Relaxed surfaces of MoV2O7 (Pa-3)

Miller indices refer to the conventional cell with roughly a = 8.7 Å. A slab's termination, or an adsorbate's site, needn't be the most stable one. Unless it was free, the lattice is the bulk crystal's, which may come from another functional.

A (100) slab (16 Mo, 112 O and 32 V atoms, net moment 32 μB), relaxed in r2SCAN+U with the first 64 atoms held:
160
Lattice="12.309 0 0 0 24.6888 0 0 0 24.2259" pbc="T T F"
O 10.483 0.582 10.44
O 4.329 6.755 10.441
O 10.483 12.926 10.44
O 4.329 19.099 10.441
O 0.652 4.375 10.459
O 6.806 10.548 10.459
O 0.652 16.72 10.459
O 6.806 22.892 10.459
O 7.741 0.821 10.779
O 0.813 1.624 10.762
O 1.587 6.992 10.778
O 6.968 7.796 10.762
O 7.741 13.165 10.779
O 0.813 13.968 10.762
O 1.587 19.336 10.778
O 6.968 20.141 10.762
V 9.232 1.608 10.939
V 1.638 3.064 10.945
V 3.077 7.78 10.939
V 7.793 9.236 10.945
V 9.232 13.953 10.939
V 1.638 15.408 10.945
V 3.077 20.125 10.939
V 7.793 21.581 10.945
O 6.328 5.198 11.627
O 0.173 11.37 11.627
O 6.328 17.542 11.627
O 0.173 23.714 11.627
O 5.14 0.128 11.673
O 11.295 6.3 11.673
O 5.14 12.473 11.673
O 11.295 18.645 11.673
O 9.471 2.068 12.551
O 2.115 3.259 12.556
O 3.315 8.24 12.551
O 8.269 9.431 12.557
O 9.471 14.413 12.551
O 2.115 15.603 12.556
O 3.315 20.585 12.551
O 8.269 21.775 12.557
V 6.144 4.687 13.25
V 10.859 6.117 13.275
V 12.298 10.859 13.25
V 4.705 12.289 13.275
V 6.144 17.031 13.25
V 10.859 18.461 13.275
V 12.298 23.204 13.25
V 4.705 24.633 13.275
O 4.668 3.885 13.446
O 10.822 10.057 13.446
O 4.668 16.229 13.446
O 10.822 22.401 13.446
O 10.056 4.622 13.501
O 3.902 10.794 13.501
O 10.056 16.967 13.501
O 3.902 23.139 13.501
O 7.404 3.681 13.684
O 1.249 9.853 13.683
O 7.404 16.025 13.684
O 1.249 22.197 13.683
O 3.705 1.222 13.754
O 9.86 7.394 13.754
O 3.705 13.566 13.754
O 9.86 19.739 13.754
O 3.998 2.82 7.424
O 9.006 3.989 7.426
O 10.154 8.991 7.423
O 2.849 10.161 7.427
O 4 15.166 7.424
O 9.001 16.331 7.424
O 10.154 21.331 7.425
O 2.851 22.501 7.437
V 4.522 3.084 8.886
V 9.245 4.507 8.894
O 5.315 4.675 8.926
V 10.676 9.256 8.886
V 3.092 10.68 8.895
O 11.473 10.847 8.924
V 4.522 15.43 8.887
V 9.25 16.847 8.89
O 5.32 17.025 8.924
V 10.676 21.598 8.887
V 3.096 23.027 8.9
O 11.47 23.193 8.922
O 10.82 5.316 8.966
O 4.669 11.49 8.961
O 10.831 17.659 8.951
O 4.669 23.836 8.967
O 7.915 5.578 9.322
O 1.764 11.75 9.328
O 7.928 17.923 9.329
O 1.768 24.087 9.337
O 5.577 1.754 9.35
O 11.728 7.928 9.353
O 5.573 14.102 9.355
O 11.73 20.271 9.355
Mo 6.163 6.058 9.944
Mo 0.009 12.229 9.942
Mo 6.174 18.397 9.941
Mo 0.005 24.571 9.946
Mo 6.058 0.001 9.982
O 3.103 3.071 9.981
O 9.244 3.077 9.985
Mo 12.207 6.17 9.979
O 3.093 9.25 9.985
O 9.255 9.246 9.979
Mo 6.05 12.341 9.98
O 3.101 15.42 9.978
O 9.251 15.424 9.981
Mo 12.198 18.506 9.976
O 3.104 21.594 10.006
O 9.257 21.589 9.982
Mo 9.252 2.928 14.249
O 0.03 6.138 14.208
O 6.181 6.13 14.242
Mo 3.098 9.104 14.246
O 0.026 12.302 14.243
O 6.184 12.306 14.208
Mo 9.249 15.279 14.246
O 0.032 18.498 14.209
Mo 3.129 21.454 14.172
O 0.028 24.654 14.24
O 6.174 24.661 14.216
Mo 2.977 3.069 14.254
Mo 9.135 9.236 14.252
Mo 2.979 15.416 14.257
O 6.197 18.456 14.257
Mo 9.129 21.578 14.258
O 4.932 20.961 14.812
O 10.985 2.427 14.902
O 2.494 4.81 14.905
O 4.828 8.596 14.9
O 8.65 10.978 14.907
O 10.978 14.768 14.903
O 2.486 17.164 14.897
O 8.648 23.348 14.876
O 2.194 7.748 15.25
O 8.35 13.913 15.246
O 2.258 20.111 15.195
V 0.023 1.38 15.334
O 8.349 1.583 15.257
O 1.603 2.195 15.258
V 1.427 6.147 15.327
V 6.177 7.552 15.335
O 7.753 8.366 15.255
V 7.583 12.314 15.326
V 0.02 13.726 15.333
O 1.592 14.546 15.253
V 1.449 18.527 15.318
V 6.194 19.904 15.333
O 7.801 20.712 15.289
V 7.585 24.663 15.326
O 12.105 0.851 16.8
O 0.878 5.915 16.785
O 5.951 7.027 16.802
O 7.035 12.082 16.785
O 12.105 13.203 16.802
O 0.907 18.338 16.783
O 5.91 19.426 16.809
O 7.048 24.413 16.786

A (100) slab (16 Mo, 112 O and 32 V atoms, net moment 32 μB), relaxed in r2SCAN+U with the first 64 atoms held:
160
Lattice="12.309 0 0 0 24.6888 0 0 0 24.2259" pbc="T T F"
O 10.483 0.582 9.188
O 0.652 4.375 9.207
O 4.329 6.755 9.189
O 6.806 10.548 9.208
O 10.483 12.926 9.188
O 0.652 16.72 9.207
O 4.329 19.099 9.189
O 6.806 22.892 9.208
O 7.741 0.821 9.527
O 0.813 1.624 9.51
O 1.587 6.992 9.526
O 6.968 7.796 9.511
O 7.741 13.165 9.527
O 0.813 13.968 9.51
O 1.587 19.336 9.526
O 6.968 20.141 9.511
V 9.232 1.608 9.687
V 1.638 3.064 9.694
V 3.077 7.78 9.687
V 7.793 9.236 9.694
V 9.232 13.953 9.687
V 1.638 15.408 9.694
V 3.077 20.125 9.687
V 7.793 21.581 9.694
O 5.14 0.128 10.422
O 6.328 5.198 10.375
O 11.295 6.3 10.421
O 0.173 11.37 10.375
O 5.14 12.473 10.422
O 6.328 17.542 10.375
O 11.295 18.645 10.421
O 0.173 23.714 10.375
O 9.471 2.068 11.299
O 2.115 3.259 11.305
O 3.315 8.24 11.3
O 8.269 9.431 11.305
O 9.471 14.413 11.299
O 2.115 15.603 11.305
O 3.315 20.585 11.3
O 8.269 21.775 11.305
V 6.144 4.687 11.999
V 10.859 6.117 12.023
V 12.298 10.859 11.998
V 4.705 12.289 12.023
V 6.144 17.031 11.999
V 10.859 18.461 12.023
V 12.298 23.204 11.998
V 4.705 24.633 12.023
O 4.668 3.885 12.194
O 10.056 4.622 12.249
O 10.822 10.057 12.194
O 3.902 10.794 12.249
O 4.668 16.229 12.194
O 10.056 16.967 12.249
O 10.822 22.401 12.194
O 3.902 23.139 12.249
O 7.404 3.681 12.432
O 1.249 9.853 12.432
O 7.404 16.025 12.432
O 1.249 22.197 12.432
O 3.705 1.222 12.502
O 9.86 7.394 12.502
O 3.705 13.566 12.502
O 9.86 19.739 12.502
O 3.999 2.818 6.174
O 9.005 3.987 6.177
O 10.155 8.99 6.173
O 2.85 10.16 6.177
O 4 15.163 6.173
O 9.003 16.333 6.178
O 10.154 21.333 6.173
O 2.851 22.503 6.177
V 4.522 3.084 7.635
V 9.247 4.507 7.643
V 10.677 9.256 7.635
V 3.093 10.68 7.644
V 4.522 15.428 7.635
V 9.247 16.852 7.644
V 10.676 21.6 7.635
V 3.093 23.024 7.644
O 5.318 4.677 7.672
O 10.823 5.318 7.71
O 11.473 10.848 7.673
O 4.669 11.49 7.71
O 5.32 17.02 7.673
O 10.824 17.662 7.709
O 11.473 23.193 7.672
O 4.67 23.833 7.71
O 5.573 1.757 8.104
O 7.918 5.578 8.075
O 11.729 7.93 8.104
O 1.765 11.751 8.075
O 5.573 14.101 8.102
O 7.92 17.924 8.077
O 11.728 20.274 8.104
O 1.763 24.094 8.075
O 3.101 3.074 8.728
O 9.248 3.079 8.734
Mo 6.164 6.056 8.69
Mo 12.206 6.169 8.727
O 9.255 9.246 8.728
O 3.094 9.251 8.734
Mo 0.009 12.229 8.689
Mo 6.051 12.34 8.727
O 3.1 15.417 8.728
O 9.248 15.423 8.734
Mo 6.164 18.401 8.689
Mo 12.206 18.513 8.727
O 3.094 21.596 8.735
O 9.255 21.591 8.728
Mo 0.009 24.572 8.689
Mo 6.051 24.685 8.727
Mo 9.253 2.929 12.993
Mo 2.98 3.065 13
O 0.03 6.137 12.956
O 6.183 6.131 12.991
Mo 3.098 9.102 12.993
Mo 9.135 9.237 12.999
O 0.028 12.303 12.991
O 6.184 12.309 12.956
Mo 9.253 15.274 12.992
Mo 2.98 15.408 12.999
O 0.031 18.481 12.954
O 6.183 18.475 12.992
Mo 3.097 21.446 12.994
Mo 9.134 21.58 13.001
O 0.028 24.647 12.992
O 6.185 24.652 12.956
O 10.984 2.423 13.647
O 4.83 8.596 13.646
O 8.651 10.984 13.649
O 10.986 14.769 13.645
O 2.496 4.811 13.652
O 2.494 17.153 13.653
O 4.824 20.935 13.652
O 8.649 23.325 13.654
O 8.35 1.575 13.997
O 1.6 2.196 14.005
O 2.195 7.747 13.997
O 7.754 8.369 14.004
O 8.35 13.918 13.996
O 1.6 14.539 14.005
O 2.195 20.091 13.997
O 7.753 20.715 14.005
V 0.024 1.38 14.082
V 1.428 6.145 14.074
V 6.178 7.553 14.082
V 7.584 12.317 14.073
V 0.023 13.725 14.082
V 1.427 18.488 14.074
V 6.178 19.896 14.083
V 7.583 24.661 14.074
O 0.879 5.91 15.531
O 5.95 7.028 15.549
O 7.035 12.08 15.531
O 12.102 13.199 15.548
O 0.876 18.256 15.531
O 7.034 24.429 15.532
O 12.106 0.855 15.55
O 5.956 19.369 15.551
